Relaxed point defects in ThIrGe (P63/mmc)

Each is one defect in a periodic cell, named by the atoms that it adds and removes. Nearby atoms may have rearranged, and its site needn't be the most stable one. Unless it was free, the lattice is the bulk crystal's, which may come from another functional.

One Th vacancy (Ge16Ir16Th15), relaxed in r2SCAN:
47
Lattice="-6.492 -3.7482 -7.8806 2.164 11.2445 0 4.328 22.4889 -15.7611" pbc="T T T"
Ge 0.026 27.669 -21.777
Ir -0.012 25.166 -21.723
Th 0.048 22.406 -19.701
Ge -2.241 13.763 -17.792
Ir -2.13 16.276 -17.765
Ir 2.052 23.784 -17.79
Ge 0.052 17.514 -17.718
Ir 0.148 20.076 -17.68
Ge 2.335 21.339 -17.618
Th -0.023 15.033 -15.761
Th 0.028 22.529 -15.777
Th 4.377 29.989 -15.777
Ge -0.007 19.986 -13.93
Ge 2.335 23.669 -13.896
Ir -2.016 13.644 -13.843
Ge -2.21 16.208 -13.805
Ir -0.047 17.479 -13.757
Ir 2.127 21.218 -13.698
Ir 4.344 25.107 -13.733
Ge 4.349 27.563 -13.73
Th -4.32 7.501 -11.861
Th -2.124 11.175 -11.821
Th 0 14.993 -11.821
Th 2.124 18.81 -11.821
Th 4.32 22.484 -11.78
Ge -4.349 2.422 -9.912
Ir -4.344 4.878 -9.909
Ir -2.127 8.767 -9.944
Ir 0.047 12.507 -9.885
Ge 2.21 13.777 -9.837
Ir 2.016 16.342 -9.799
Ge -2.335 6.316 -9.746
Ge 0.007 9.999 -9.711
Th -4.377 -0.004 -7.865
Th -0.028 7.456 -7.865
Th 2.164 11.244 -7.881
Th 0.023 14.952 -7.881
Ge -2.335 8.647 -6.023
Ir -0.148 9.909 -5.962
Ir -2.052 6.201 -5.852
Ge -0.052 12.471 -5.924
Ir 2.13 13.709 -5.876
Ge 2.241 16.222 -5.849
Th -2.164 3.748 -3.94
Th -0.048 7.579 -3.94
Ge -0.026 2.317 -1.865
Ir 0.012 4.819 -1.918

One Ir vacancy (Ge16Ir15Th16), relaxed in r2SCAN:
47
Lattice="-6.492 -3.7482 -7.8806 2.164 11.2445 0 4.328 22.4889 -15.7611" pbc="T T T"
Ir -0.038 24.895 -21.672
Ge 0.023 27.398 -21.672
Th -2.175 18.631 -19.683
Th 0.094 22.543 -19.656
Ir -0.021 19.997 -17.858
Ge -2.188 13.752 -17.705
Ir -2.148 16.251 -17.731
Ge 0.016 17.5 -17.731
Ge 2.16 21.215 -17.705
Ir 2.153 23.732 -17.66
Th -2.172 11.24 -15.753
Th -0.1 15.038 -15.779
Th -2.151 18.778 -15.784
Th 4.325 29.949 -15.746
Ir -2.129 13.778 -13.791
Ge -2.229 16.306 -13.791
Ir 0.002 17.461 -13.791
Ge 0.025 19.977 -13.791
Ir 2.212 21.253 -13.791
Ge 2.194 23.756 -13.791
Ge 4.309 27.407 -13.791
Th -4.315 7.533 -11.798
Th -2.172 11.24 -11.829
Th -0.1 15.038 -11.803
Th 2.161 18.705 -11.836
Ir 2.159 16.221 -9.978
Ge -4.352 2.508 -9.877
Ir -4.312 5.007 -9.851
Ge -2.148 6.256 -9.851
Ge -0.004 9.97 -9.877
Ir -0.011 12.487 -9.922
Ge 2.155 13.738 -9.91
Ir -2.185 8.752 -9.724
Th -4.339 7.387 -7.899
Th -0.033 7.511 -7.865
Th -2.07 11.299 -7.926
Th 0.039 14.985 -7.903
Ir -2.189 6.264 -5.91
Ge -2.242 8.769 -5.91
Ir -0.1 10.009 -5.91
Ge 0.042 12.518 -5.91
Ir 2.204 13.767 -5.91
Ge 2.165 16.27 -5.91
Th -0.033 7.511 -3.956
Th -2.125 3.741 -3.918
Ge -0.009 2.494 -1.911
Ir -0.005 4.977 -1.843

One Ge vacancy (Ge15Ir16Th16), relaxed in r2SCAN:
47
Lattice="-6.492 -3.7482 -7.8806 2.164 11.2445 0 4.328 22.4889 -15.7611" pbc="T T T"
Ir -0.023 24.993 -21.687
Ge -0.008 27.482 -21.672
Th -0.121 22.419 -19.713
Th 2.136 26.228 -19.674
Ge -2.145 13.615 -17.731
Ir -2.162 16.076 -17.731
Ge -0.086 17.476 -17.731
Ir -0.043 19.973 -17.731
Ge 2.062 21.32 -17.731
Ir 2.276 23.803 -17.731
Th -0.028 14.984 -15.789
Th 2.11 18.758 -15.769
Th -2.285 11.175 -15.749
Ge 2.125 23.716 -13.872
Ge 4.322 27.472 -13.873
Ir -2.187 13.749 -13.775
Ge -2.172 16.238 -13.791
Ir -0.007 17.487 -13.791
Ir 2.157 21.217 -13.775
Ge -0.016 19.993 -13.709
Ir 4.296 24.969 -13.707
Th -2.096 11.284 -11.783
Th 0.048 14.945 -11.84
Th 2.152 18.686 -11.813
Th 4.311 22.554 -11.84
Ge -4.327 2.597 -9.851
Ir -4.471 5.083 -9.851
Ge -2.22 6.18 -9.851
Ir -2.097 8.701 -9.851
Ge 0.086 9.947 -9.851
Ir -0.091 12.441 -9.851
Ir 2.128 16.213 -9.851
Th -2.096 11.284 -7.919
Th 2.147 11.31 -7.862
Th 0.048 14.945 -7.862
Th 2.152 18.686 -7.888
Ge -2.18 8.748 -5.992
Ir 2.132 13.725 -5.995
Ir -2.171 6.243 -5.91
Ir -0.007 9.972 -5.926
Ge -0.039 12.472 -5.83
Ge 2.158 16.227 -5.829
Th -0.054 7.513 -3.933
Th 2.142 11.225 -3.913
Ge 0.076 2.543 -1.97
Ir -0.005 5.078 -1.97
Th 2.142 11.225 -0.028
